Relaxed structures from a DFT study of the reaction Si-N + H2O → Si-OH + H-N of one molecule with one Si-N bond in amorphous SiOCN with 11% H (modelled as Si40O40N18C10H14)

They can include metastable forms, forms that only their symmetry keeps from distorting, and reference structures, such as a clean host or a free molecule. Many lattices were held, and may come from another functional. Learned potentials proposed many of the starting structures, and made any amorphous part.

A cell of the film with the gas or its products, at a minimum along the reaction's path (10 C, 16 H, 18 N, 41 O and 40 Si atoms), relaxed in r2SCAN+rVV10:
125
Lattice="11.8071 -0.0246 -0.1788 -0.0242 11.4162 0.0065 -0.1796 0.0069 11.4107" pbc="T T T"
C 0.753 0.822 0.035
C 2.304 3.533 0.096
Si 7.836 4.884 0.179
Si 9.107 7.593 0.154
C 3.435 6.641 0.323
Si 10.806 3.99 0.358
N 1.589 9.39 0.621
C 4.335 9.688 0.611
H 3.881 10.677 0.557
N 6.353 5.412 0.872
Si 1.225 2.358 1.051
Si 3.021 8.474 1.107
O 4.395 1.929 1.251
C 9.245 4.412 1.263
Si 2.798 5.125 1.287
H 5.196 9.725 1.291
O 11.723 3.141 1.429
N 10.86 10.006 1.355
Si 0.694 10.663 1.387
H 9.074 3.473 1.806
H 6.168 5.232 1.847
N 9.212 7.687 1.861
H 9.372 5.211 2.005
O 4.108 4.63 2.156
O 2.05 2.03 2.404
H 0.527 5.281 2.367
H 8.345 7.819 2.379
Si 10.5 8.698 2.428
H 6.575 3.182 2.608
Si 3.625 1.75 2.675
C 1.55 5.522 2.653
O 2.745 8.134 2.673
O 0.058 7.89 2.855
O 1.167 10.959 2.927
O 3.685 0.26 3.295
Si 1.499 7.261 3.264
N 6.435 3.796 3.413
H 8.802 1.788 3.539
H 1.799 4.836 3.476
Si 4.754 4.175 3.58
O 4.037 2.745 3.876
O 9.929 9.216 3.869
H 9.606 3.275 4.032
Si 2.277 11.319 4.115
C 8.935 2.481 4.385
O 4.488 5.336 4.634
H 1.394 2.086 4.728
Si 7.313 3.277 4.816
O 10.52 0.2 4.857
O 1.614 7.473 4.884
O 2.577 9.953 4.924
H 8.568 7.603 5.241
Si 10.477 10.022 5.152
C 1.724 1.224 5.326
Si 9.798 1.446 5.645
H 4.337 5.416 5.591
H 0.784 0.782 5.674
O 6.354 2.306 5.723
O 7.615 4.611 5.656
Si 1.611 8.902 5.66
O 0.127 9.517 5.71
H 0.78 6.263 6.077
N 8.141 7.221 6.078
O 9.493 9.762 6.403
O 10.962 2.195 6.52
O 8.668 0.785 6.625
O 10.009 5.077 6.561
Si 8.462 5.607 6.577
N 6.847 9.88 6.849
Si 2.497 1.965 6.896
N 0.811 5.711 6.926
O 4.076 1.675 6.96
O 2.458 3.606 6.96
O 5.596 7.47 7.038
Si 7.076 8.163 7.036
Si 5.632 2.041 7.142
Si 8.374 10.689 7.137
O 3.647 5.927 7.205
O 2.101 8.693 7.161
Si 2.269 5.107 7.552
Si 11.249 5.194 7.614
O 4.094 10.388 7.718
O 6.181 0.725 7.905
Si 5.687 10.596 7.987
O 5.91 3.327 8.072
O 7.937 5.444 8.097
Si -0.096 2.191 8.153
Si 4.662 6.794 8.192
N 1.491 1.466 8.28
Si 2.925 9.418 8.343
N 0.06 3.809 8.703
O 10.723 6.281 8.728
N 7.627 7.993 8.672
O 8.533 10.572 8.746
O 10.806 1.183 8.897
C 3.761 8.065 9.248
N 2.2 5.344 9.279
Si 7.394 6.431 9.268
N 1.857 10.286 9.406
Si 5.883 3.999 9.537
C 5.598 5.821 9.493
Si 7.672 9.445 9.572
N 6.018 9.998 9.579
Si 1.787 0.565 9.792
Si 2.522 6.885 10.041
N 0.962 7.627 10.042
Si 1.091 4.307 10.105
O 11.119 9.844 10.129
Si 11.387 6.62 10.174
O 3.23 1.122 10.347
O 4.747 3.243 10.399
O 7.277 3.808 10.403
Si 0.837 9.29 10.411
Si 10.685 1.281 10.513
Si 4.922 9.015 10.477
O 10.21 2.815 10.733
N 8.207 6.299 10.758
N 8.536 9.183 11.008
O 9.521 0.305 11.052
N -0.105 5.134 11.111
Si 3.622 2.463 11.201
O 10.516 7.464 11.22
O 5.833 7.88 11.246
Si 9.919 10.164 11.232
Si 5.153 6.372 11.281

A cell of the film after the reaction (10 C, 16 H, 18 N, 41 O and 40 Si atoms), relaxed in r2SCAN+rVV10:
125
Lattice="11.8071 -0.0246 -0.1788 -0.0242 11.4162 0.0065 -0.1796 0.0069 11.4107" pbc="T T T"
C 0.752 0.82 0.033
C 2.301 3.531 0.091
Si 7.836 4.884 0.181
Si 9.107 7.593 0.155
C 3.434 6.64 0.322
Si 10.806 3.99 0.359
N 1.589 9.39 0.621
C 4.334 9.687 0.61
H 3.88 10.676 0.555
N 6.354 5.413 0.874
Si 1.224 2.357 1.048
Si 3.02 8.473 1.105
O 4.394 1.921 1.244
C 9.244 4.409 1.265
Si 2.795 5.121 1.282
H 5.194 9.724 1.291
O 11.724 3.14 1.429
N 10.86 10.005 1.356
Si 0.694 10.662 1.387
H 9.074 3.467 1.803
H 6.177 5.249 1.854
N 9.213 7.685 1.862
H 9.371 5.204 2.011
O 4.109 4.62 2.143
O 2.051 2.027 2.399
H 0.53 5.274 2.373
H 8.35 7.805 2.388
Si 10.502 8.694 2.426
H 6.58 3.202 2.609
Si 3.626 1.744 2.668
C 1.554 5.519 2.655
O 2.747 8.134 2.672
O 0.06 7.884 2.847
O 1.166 10.957 2.928
O 3.684 0.254 3.289
Si 1.5 7.259 3.261
N 6.432 3.808 3.42
H 8.804 1.806 3.536
H 1.809 4.837 3.479
Si 4.747 4.174 3.572
O 4.044 2.737 3.868
O 9.94 9.209 3.872
H 9.602 3.29 4.048
Si 2.278 11.318 4.114
C 8.931 2.49 4.389
O 4.433 5.335 4.615
H 1.397 2.088 4.726
Si 7.306 3.279 4.821
O 10.514 0.204 4.851
O 1.608 7.479 4.882
O 2.58 9.954 4.925
Si 10.48 10.027 5.151
C 1.725 1.226 5.323
H 8.663 7.641 5.315
Si 9.793 1.448 5.643
H 4.355 5.421 5.58
H 0.785 0.784 5.67
O 6.346 2.304 5.721
O 7.599 4.608 5.672
Si 1.611 8.905 5.66
O 0.131 9.53 5.718
H 0.782 6.262 6.073
N 8.14 7.219 6.074
O 9.49 9.761 6.397
O 10.957 2.195 6.519
O 8.664 0.782 6.622
O 10.006 5.077 6.559
Si 8.458 5.606 6.58
N 6.846 9.877 6.849
Si 2.494 1.964 6.896
N 0.811 5.708 6.922
O 4.073 1.673 6.966
O 2.457 3.605 6.962
O 5.604 7.456 7.036
Si 7.077 8.16 7.036
Si 5.63 2.039 7.143
Si 8.372 10.687 7.135
O 3.647 5.927 7.207
O 2.103 8.689 7.16
Si 2.269 5.107 7.551
Si 11.248 5.194 7.612
O 4.094 10.386 7.718
O 6.181 0.723 7.904
Si 5.686 10.595 7.988
O 5.913 3.324 8.073
O 7.937 5.444 8.101
Si -0.1 2.19 8.152
Si 4.663 6.791 8.193
N 1.485 1.464 8.278
Si 2.925 9.416 8.343
N 0.057 3.809 8.7
O 10.724 6.282 8.726
N 7.624 7.994 8.675
O 8.534 10.572 8.745
O 10.804 1.182 8.897
C 3.763 8.065 9.247
N 2.196 5.344 9.278
Si 7.394 6.432 9.271
N 1.856 10.284 9.405
Si 5.884 3.998 9.538
C 5.598 5.82 9.495
Si 7.672 9.446 9.573
N 6.018 10 9.581
Si 1.785 0.563 9.788
Si 2.521 6.885 10.04
N 0.962 7.627 10.041
Si 1.088 4.307 10.102
O 11.119 9.845 10.129
Si 11.386 6.621 10.173
O 3.229 1.123 10.338
O 4.745 3.245 10.397
O 7.275 3.807 10.407
Si 0.836 9.289 10.41
Si 10.684 1.281 10.513
Si 4.923 9.015 10.477
O 10.21 2.815 10.734
N 8.207 6.299 10.76
N 8.535 9.184 11.01
O 9.52 0.305 11.053
N -0.107 5.134 11.111
Si 3.62 2.462 11.196
O 10.516 7.466 11.218
O 5.832 7.879 11.247
Si 9.919 10.164 11.232
Si 5.152 6.371 11.283

A cell of the film with the gas or its products, at a minimum along the reaction's path (10 C, 16 H, 18 N, 41 O and 40 Si atoms), relaxed in r2SCAN+rVV10:
125
Lattice="11.2097 -0.1051 0.1623 -0.1026 11.5566 -0.0833 0.1609 -0.0828 11.475" pbc="T T T"
H 6.229 1.818 0.189
Si 4.412 4.374 0.154
Si 5.132 7.08 0.202
C 6.126 0.738 0.382
O 11.183 1.18 0.527
O 10.249 9.066 0.474
Si 3.421 9.264 0.54
Si 0.517 9.841 0.473
Si 8.207 7.224 0.62
N 1.804 8.72 0.679
C 6.675 6.178 0.755
Si 7.898 0.34 0.969
Si 4.319 0.583 0.979
H 0.28 3.742 1.06
O 4.475 8.191 1.172
O 8.782 1.691 1.332
O 3.806 10.631 1.354
H 1.627 8.168 1.519
Si 10.371 1.697 1.805
N 0.013 3.267 1.918
N 4.835 4.271 1.891
O 0.474 10.441 2.014
O 8.833 7.222 2.083
O 4.046 1.717 2.178
O 7.76 10.946 2.217
Si 6.133 5.371 2.305
N 7.603 4.656 2.862
Si 4.47 3.052 3.1
Si 8.728 5.97 3.099
N 10.464 0.757 3.227
O 10.141 5.269 3.191
Si 11.157 4.063 3.495
O 5.776 6.488 3.47
Si 10.851 10.723 3.506
O 6.853 8.924 3.595
Si 7.876 10.18 3.637
O 5.916 2.824 3.857
H 0.755 7.987 3.917
N 9.523 9.642 3.899
O 8.369 2.086 3.97
Si 7.42 3.398 4.023
O 1.118 5.09 3.957
Si 6.656 7.525 4.394
Si 9.833 1.652 4.516
H 2.339 3.08 4.479
C 8.406 6.884 4.605
O 10.729 3.001 4.658
C 3.376 3.373 4.695
O 0.54 10.94 4.753
C 0.255 7.741 4.865
O 7.406 11.059 4.948
Si 9.659 8.241 4.958
H 3.779 2.496 5.226
Si 0.583 5.948 5.289
N 7.871 4.072 5.527
H 0.737 8.385 5.617
Si 8.685 5.574 5.808
O 5.862 7.825 5.772
N 9.779 0.66 5.907
O 4.092 5.994 6.035
Si 3.165 4.657 6.173
N 10.347 5.275 6.215
Si 8.186 0.218 6.329
O 3.948 0.648 6.275
O 1.724 5.454 6.336
Si 11.271 -0.089 6.401
H 3.114 1.127 6.411
O 9.152 8.686 6.458
H 4.629 1.171 6.727
O 7.371 1.598 6.673
O 0.833 1.314 6.841
Si 4.827 7.2 6.85
Si 7.763 3.162 6.972
O 7.927 6.145 7.091
O 0.03 10.465 7.352
O 3.324 3.825 7.617
O 4.089 8.429 7.607
O 8.232 10.835 7.559
Si 10.495 4.502 7.746
H 3.388 11.271 7.655
N 9.187 3.397 7.924
H 1.546 7.634 7.862
Si 8.607 9.267 7.863
O 0.551 3.666 7.992
N 6.558 3.897 7.953
O 5.49 6.364 8.052
Si 6.875 5.576 8.16
Si 0.608 2.068 8.294
O 7.168 8.743 8.463
N 3.115 10.838 8.541
C 1.603 8.307 8.723
O 10.544 5.728 8.845
Si 3.244 9.166 8.814
Si 0.278 9.587 8.766
O 4.771 2.125 8.997
Si 3.31 2.924 9.012
N 2.072 1.722 9.079
C 9.783 8.72 9.219
Si 6.161 2.899 9.289
N 10.415 1.551 9.475
O 7.507 1.943 9.455
Si 9.015 2.629 9.488
C 7.745 6.203 9.597
Si 9.533 6.747 9.593
H 1.432 7.694 9.621
Si 7.028 7.88 9.825
Si 2.483 0.214 9.864
C 0.753 10.771 10.241
O 5.506 7.735 10.258
O 3.693 9.341 10.402
Si 10.671 0.355 10.722
N 5.999 3.916 10.66
H 6.251 0.216 10.845
C 3.096 3.62 10.756
N 8.807 3.793 10.777
H 2.397 4.467 10.759
Si 7.415 4.898 10.888
Si 9.252 9.445 10.874
H 9.659 4.275 11.066
N 9.045 11.141 11.094
O 3.432 0.675 11.161
H 2.599 2.782 11.247
O 9.677 6.531 11.235
N 7.849 8.55 11.249
O 4.177 5.867 11.454

A cell of the film with the gas or its products, at a minimum along the reaction's path (10 C, 16 H, 18 N, 41 O and 40 Si atoms), relaxed in r2SCAN+rVV10:
125
Lattice="11.2097 -0.1051 0.1623 -0.1026 11.5566 -0.0833 0.1609 -0.0828 11.475" pbc="T T T"
Si 5.082 6.999 0.148
H 6.209 1.812 0.235
C 6.139 0.723 0.395
O 0.036 1.21 0.406
O 10.21 9.073 0.496
Si 3.39 9.195 0.547
Si 0.49 9.807 0.509
Si 8.151 7.256 0.621
C 6.647 6.179 0.742
N 1.767 8.68 0.71
Si 7.92 0.35 0.967
Si 4.338 0.527 1.003
H 0.401 3.681 1.032
O 4.41 8.08 1.145
O 8.829 1.696 1.305
O 3.839 10.556 1.344
H 1.596 8.119 1.547
Si 10.412 1.689 1.804
N 4.807 4.222 1.828
N 0.075 3.247 1.892
O 0.467 10.42 2.045
O 8.757 7.253 2.091
O 4.059 1.652 2.196
O 7.782 10.96 2.22
Si 6.088 5.345 2.275
N 7.563 4.651 2.864
O 10.111 5.263 3.035
Si 4.451 3.035 3.075
Si 8.697 5.965 3.072
N 10.463 0.761 3.231
Si 11.128 4.087 3.431
O 5.765 6.481 3.447
Si 10.842 10.731 3.53
O 6.859 8.915 3.568
Si 7.87 10.178 3.635
O 8.318 2.062 3.947
O 5.884 2.833 3.873
O 1.062 5.135 3.904
H 0.75 8.005 3.91
N 9.515 9.649 3.918
Si 7.393 3.395 4.029
H 2.276 3.294 4.305
Si 6.661 7.512 4.365
Si 9.793 1.668 4.491
O 10.653 3.045 4.596
C 3.323 3.395 4.608
C 8.415 6.864 4.598
O 0.529 10.968 4.78
C 0.255 7.754 4.859
O 7.366 11.047 4.948
Si 9.656 8.235 4.957
H 3.504 2.467 5.18
Si 0.592 5.959 5.268
N 7.897 4.048 5.535
H 0.732 8.401 5.611
Si 8.702 5.559 5.807
O 5.904 7.846 5.757
N 9.739 0.664 5.873
O 4.093 6.065 5.9
Si 3.216 4.691 6.093
N 10.37 5.28 6.216
Si 8.162 0.211 6.319
O 1.748 5.447 6.281
Si 11.232 -0.041 6.407
O 9.159 8.67 6.466
O 7.377 1.596 6.698
O 0.686 1.424 6.843
H 4.641 1.553 6.806
Si 4.849 7.186 6.797
Si 7.82 3.147 6.992
O 3.73 1.597 7.125
O 7.962 6.118 7.103
O 0.035 10.534 7.381
O 8.231 10.828 7.545
O 3.492 4.018 7.57
O 4.112 8.397 7.593
Si 10.537 4.54 7.761
H 1.524 7.658 7.773
H 3.552 11.329 7.782
N 9.268 3.382 7.936
Si 8.593 9.261 7.858
H 2.268 0.994 8.023
N 6.643 3.862 8.01
O 5.497 6.309 7.975
O 0.61 3.739 8.083
Si 6.891 5.556 8.162
Si 0.556 2.137 8.312
O 7.149 8.745 8.453
Si 3.602 2.666 8.561
N 3.166 10.79 8.56
C 1.587 8.3 8.657
O 10.542 5.775 8.849
Si 3.25 9.107 8.791
Si 0.266 9.583 8.755
N 2.105 1.528 8.896
O 5.025 1.945 9.105
C 9.771 8.734 9.22
Si 6.305 2.846 9.355
O 7.66 1.922 9.535
Si 9.105 2.684 9.544
H 1.409 7.65 9.528
N 10.489 1.604 9.57
C 7.734 6.222 9.597
Si 9.514 6.774 9.599
Si 6.999 7.887 9.818
Si 2.513 0.083 9.94
O 5.471 7.708 10.228
H 2.556 4.339 10.289
C 0.763 10.721 10.26
C 3.219 3.467 10.399
O 3.623 9.278 10.405
N 6.094 3.882 10.687
H 6.27 0.234 10.844
Si 10.701 0.337 10.752
N 8.887 3.87 10.799
H 2.634 2.701 10.912
Si 7.45 4.918 10.903
Si 9.232 9.451 10.873
H 9.723 4.381 11.08
N 9.061 11.148 11.087
O 3.414 0.616 11.204
O 9.641 6.576 11.246
N 7.809 8.581 11.236
O 4.158 5.768 11.351
Si 4.564 4.186 11.495

A cell of the film after the reaction (10 C, 16 H, 18 N, 41 O and 40 Si atoms), relaxed in r2SCAN+rVV10:
125
Lattice="11.2097 -0.1051 0.1623 -0.1026 11.5566 -0.0833 0.1609 -0.0828 11.475" pbc="T T T"
Si 4.445 4.349 0.054
H 6.205 1.822 0.205
Si 5.133 7.058 0.164
C 6.107 0.737 0.376
O 11.182 1.172 0.486
O 10.231 9.035 0.477
Si 3.432 9.261 0.503
Si 0.506 9.789 0.463
Si 8.218 7.22 0.607
N 1.818 8.694 0.618
C 6.687 6.186 0.737
Si 7.884 0.332 0.948
Si 4.306 0.568 0.997
H 0.234 3.76 1.045
O 4.473 8.175 1.125
O 8.786 1.676 1.295
H 1.666 8.084 1.423
O 3.816 10.604 1.359
Si 10.372 1.682 1.777
N 4.842 4.251 1.837
N 0.016 3.248 1.896
O 0.493 10.399 1.998
O 8.883 7.183 2.054
O 4.034 1.701 2.19
O 7.765 10.953 2.202
Si 6.131 5.356 2.27
N 7.604 4.643 2.831
Si 4.49 3.059 3.078
Si 8.737 5.941 3.077
N 10.483 0.731 3.193
O 10.13 5.208 3.219
O 5.785 6.475 3.447
Si 11.183 4.027 3.487
O 6.878 8.909 3.53
Si 10.864 10.699 3.482
Si 7.889 10.171 3.611
O 5.951 2.784 3.797
H 0.74 7.961 3.848
O 8.419 2.09 3.942
O 1.14 5.076 3.916
N 9.533 9.63 3.876
Si 7.439 3.383 3.993
Si 6.675 7.522 4.351
Si 9.869 1.628 4.493
H 2.423 3.103 4.549
C 8.414 6.87 4.574
O 10.8 2.951 4.655
C 3.462 3.426 4.713
O 0.562 10.92 4.731
C 0.261 7.727 4.81
Si 9.666 8.222 4.928
O 7.42 11.041 4.93
Si 0.598 5.939 5.244
H 3.904 2.606 5.307
N 7.876 4.06 5.503
H 0.762 8.374 5.545
O 5.925 7.891 5.736
Si 8.698 5.558 5.777
N 9.804 0.628 5.878
O 4.051 6.182 5.945
Si 3.232 4.777 6.16
N 10.365 5.259 6.176
Si 8.203 0.203 6.311
O 1.73 5.469 6.301
Si 11.274 -0.143 6.383
O 9.171 8.662 6.435
O 7.421 1.589 6.657
H 2.652 1.666 6.749
Si 4.869 7.287 6.806
O 0.823 1.248 6.89
Si 7.78 3.153 6.955
O 7.966 6.123 7.075
O 3.469 1.706 7.261
O 0.03 10.413 7.329
O 8.264 10.817 7.536
O 4.181 8.536 7.587
O 3.472 4.143 7.666
Si 10.516 4.502 7.71
H 3.502 -0.037 7.849
H 1.62 7.672 7.783
Si 8.623 9.246 7.838
N 9.217 3.39 7.904
O 0.565 3.635 7.958
N 6.594 3.884 7.956
O 5.518 6.383 7.964
Si 6.885 5.57 8.13
Si 0.505 2.045 8.276
O 7.183 8.741 8.446
N 3.046 10.905 8.509
Si 3.494 2.755 8.625
C 1.659 8.318 8.668
Si 0.287 9.544 8.747
O 10.564 5.722 8.816
Si 3.275 9.23 8.764
O 4.925 2.013 9.079
C 9.794 8.694 9.202
N 1.903 1.736 9.278
Si 6.231 2.882 9.306
N 10.379 1.527 9.473
O 7.571 1.932 9.482
Si 9.036 2.654 9.486
H 1.533 7.664 9.543
C 7.753 6.204 9.568
Si 9.539 6.736 9.56
Si 7.03 7.871 9.803
Si 2.439 0.132 9.931
H 1.659 2.245 10.137
O 5.501 7.724 10.219
C 0.724 10.715 10.246
O 3.711 9.408 10.365
C 3.245 3.535 10.526
H 2.48 4.328 10.521
Si 10.641 0.317 10.711
N 6.084 3.917 10.657
H 6.223 0.239 10.829
N 8.873 3.829 10.764
Si 7.463 4.913 10.876
Si 9.25 9.419 10.858
H 9.724 4.337 11.002
H 2.854 2.711 11.128
N 9.031 11.112 11.081
O 3.366 0.632 11.208
O 9.681 6.525 11.203
N 7.845 8.539 11.232
O 4.184 5.843 11.413

A cell of the film with the gas or its products, at a minimum along the reaction's path (10 C, 16 H, 18 N, 41 O and 40 Si atoms), relaxed in r2SCAN+rVV10:
125
Lattice="11.2097 -0.1051 0.1623 -0.1026 11.5566 -0.0833 0.1609 -0.0828 11.475" pbc="T T T"
H 6.256 1.82 0.209
Si 4.4 4.374 0.165
Si 5.126 7.075 0.2
H 1.65 7.854 0.335
Si 0.501 9.928 0.304
C 6.154 0.737 0.394
O 11.192 1.276 0.41
O 10.296 9.028 0.354
Si 3.432 9.3 0.498
Si 8.213 7.216 0.591
C 6.672 6.179 0.738
N 1.777 8.797 0.709
Si 7.947 0.338 0.976
Si 4.324 0.595 0.95
H 0.412 3.649 1.059
O 4.459 8.214 1.135
O 8.855 1.665 1.337
O 3.771 10.648 1.332
O 0.452 10.785 1.667
Si 10.469 1.63 1.803
N 0.153 3.194 1.93
N 4.835 4.269 1.902
O 8.862 7.19 2.044
O 4.04 1.714 2.154
O 7.83 10.905 2.189
Si 6.146 5.365 2.294
H 1.395 8.87 2.278
N 7.608 4.639 2.837
Si 4.493 3.025 3.098
O 10.151 5.182 3.08
Si 8.764 5.934 3.06
N 10.525 0.671 3.219
O 1.075 9.156 3.202
O 5.807 6.503 3.442
Si 11.089 10.592 3.416
Si 11.205 4.033 3.472
O 6.957 8.915 3.587
Si 8 10.167 3.618
O 5.954 2.756 3.801
H 1.036 8.413 3.816
O 8.436 2.085 3.933
N 9.646 9.599 3.872
Si 7.448 3.361 3.983
O 1.101 5.154 3.951
Si 6.712 7.519 4.368
Si 9.894 1.604 4.47
H 2.371 3.034 4.506
O 10.791 2.963 4.628
C 8.459 6.846 4.576
C 3.412 3.31 4.728
O 0.645 11.041 4.737
O 7.48 11.052 4.909
Si 9.645 8.251 5
H 3.787 2.433 5.29
Si 0.58 5.893 5.343
C 0.149 7.714 5.426
H 0.944 8.47 5.413
N 7.823 4.055 5.496
O 5.878 7.815 5.728
Si 8.677 5.525 5.774
N 9.799 0.671 5.897
O 4.069 5.997 6.002
Si 0.09 0.055 6.192
Si 3.188 4.626 6.189
N 10.324 5.167 6.167
Si 8.209 0.234 6.304
O 1.725 5.37 6.354
O 8.915 8.758 6.383
O 7.362 1.596 6.626
H 11.121 7.578 6.665
Si 4.828 7.203 6.796
O 0.834 1.329 6.855
Si 7.722 3.152 6.943
O 7.932 6.121 7.059
O 0.014 10.447 7.258
O 4.084 8.448 7.539
O 8.201 10.895 7.574
H 3.322 11.344 7.605
O 3.346 3.859 7.656
Si 10.454 4.476 7.727
H 1.575 7.658 7.819
Si 8.526 9.315 7.84
N 9.138 3.4 7.909
N 6.523 3.896 7.933
O 0.519 3.682 8.017
O 5.485 6.384 8.008
Si 6.86 5.573 8.124
Si 0.587 2.081 8.285
O 7.107 8.79 8.478
N 3.157 10.884 8.492
C 1.604 8.349 8.666
Si 3.256 9.2 8.747
Si 0.246 9.611 8.678
O 10.515 5.76 8.766
O 4.743 2.121 9.027
Si 3.3 2.936 9.025
N 2.051 1.751 9.083
C 9.751 8.73 9.144
Si 6.131 2.903 9.275
N 10.372 1.554 9.419
O 7.471 1.945 9.439
Si 8.979 2.627 9.464
Si 9.5 6.754 9.539
C 7.718 6.209 9.564
H 1.424 7.727 9.556
Si 2.477 0.247 9.821
Si 7.004 7.883 9.812
C 0.733 10.808 10.122
O 5.483 7.714 10.247
O 3.684 9.341 10.35
N 5.973 3.932 10.645
Si 10.653 0.387 10.667
H 6.296 0.23 10.85
C 3.082 3.617 10.778
N 8.778 3.79 10.758
H 2.368 4.45 10.792
Si 9.248 9.443 10.819
Si 7.397 4.903 10.862
O 3.438 0.659 11.126
H 9.635 4.232 11.09
N 9.06 11.136 11.068
O 9.67 6.528 11.178
N 7.852 8.545 11.224
H 2.596 2.769 11.263
O 4.151 5.873 11.488

A cell of the film with the gas or its products, at a minimum along the reaction's path (10 C, 16 H, 18 N, 41 O and 40 Si atoms), relaxed in r2SCAN+rVV10:
125
Lattice="11.2097 -0.1051 0.1623 -0.1026 11.5566 -0.0833 0.1609 -0.0828 11.475" pbc="T T T"
Si 4.349 4.369 0.144
H 6.182 1.827 0.17
Si 5.078 7.074 0.164
C 6.078 0.745 0.357
O 10.199 9.065 0.444
Si 0.467 9.84 0.443
O 11.136 1.171 0.502
Si 3.372 9.28 0.482
Si 8.148 7.221 0.592
N 1.765 8.733 0.648
C 6.614 6.176 0.728
Si 7.849 0.343 0.944
Si 4.273 0.586 0.952
H 0.24 3.738 1.038
O 4.433 8.208 1.118
O 8.737 1.692 1.302
O 3.773 10.627 1.335
H 1.638 8.268 1.553
Si 10.326 1.694 1.779
N 4.766 4.268 1.89
O 0.426 10.435 1.987
N 11.182 3.155 2.058
O 8.779 7.213 2.054
O 3.996 1.701 2.168
O 7.704 10.952 2.195
Si 6.07 5.37 2.281
N 7.535 4.661 2.845
Si 4.416 3.035 3.099
Si 8.676 5.964 3.074
N 10.413 0.75 3.198
O 10.079 5.248 3.168
H 3.804 7.89 3.32
O 5.706 6.514 3.427
Si 11.112 4.055 3.474
Si 10.802 10.718 3.48
O 6.797 8.929 3.566
H 3.383 9.335 3.574
Si 7.828 10.184 3.613
O 5.869 2.807 3.836
O 3.116 8.421 3.75
O 8.325 2.092 3.937
O 1.07 5.086 3.934
H 0.724 7.986 3.919
N 9.47 9.641 3.874
Si 7.368 3.396 4.003
Si 6.613 7.527 4.367
Si 9.784 1.648 4.488
H 2.289 3.024 4.509
O 10.687 2.99 4.635
C 8.353 6.881 4.577
C 3.328 3.313 4.722
O 0.495 10.944 4.725
C 0.192 7.739 4.848
Si 9.608 8.239 4.935
O 7.343 11.059 4.924
H 3.723 2.448 5.289
Si 0.534 5.951 5.264
N 7.812 4.073 5.505
H 0.68 8.373 5.605
O 5.814 7.821 5.739
Si 8.633 5.572 5.784
N 9.723 0.648 5.869
O 4.045 5.975 5.999
Si 3.109 4.645 6.173
N 10.294 5.269 6.187
Si 8.131 0.22 6.304
O 1.671 5.45 6.314
Si 11.217 -0.088 6.374
O 9.082 8.687 6.429
O 7.33 1.603 6.644
O 0.753 1.314 6.832
Si 4.763 7.199 6.801
Si 7.701 3.165 6.952
O 7.872 6.144 7.065
O 11.186 10.351 7.479
O 8.179 10.839 7.535
O 3.263 3.858 7.635
O 4.04 8.448 7.55
H 3.201 11.343 7.596
Si 10.437 4.503 7.72
H 1.502 7.654 7.815
Si 8.549 9.27 7.836
N 9.125 3.403 7.905
N 6.494 3.901 7.932
O 0.491 3.67 7.975
O 5.43 6.38 8.014
Si 6.81 5.581 8.129
Si 0.544 2.072 8.275
O 7.11 8.751 8.439
N 3.081 10.88 8.489
C 1.561 8.327 8.677
Si 3.199 9.195 8.749
Si 0.218 9.586 8.734
O 10.486 5.735 8.815
O 4.701 2.128 9.002
Si 3.248 2.928 9.005
N 2.003 1.73 9.072
C 9.725 8.72 9.191
Si 6.093 2.901 9.265
O 7.443 1.949 9.431
N 10.351 1.556 9.458
Si 8.951 2.633 9.466
C 7.681 6.205 9.569
Si 9.471 6.747 9.563
H 1.414 7.71 9.577
Si 2.422 0.227 9.842
Si 6.968 7.883 9.796
O 5.442 7.733 10.221
C 0.699 10.771 10.207
O 3.64 9.386 10.343
N 5.934 3.917 10.643
Si 10.614 0.356 10.696
H 6.204 0.231 10.817
C 3.03 3.615 10.755
N 8.744 3.797 10.756
H 2.328 4.46 10.766
Si 9.197 9.442 10.849
Si 7.352 4.898 10.86
H 9.596 4.279 11.043
O 3.376 0.663 11.143
N 8.991 11.138 11.07
H 2.538 2.775 11.246
O 9.616 6.53 11.205
N 7.791 8.549 11.224
O 4.116 5.865 11.447
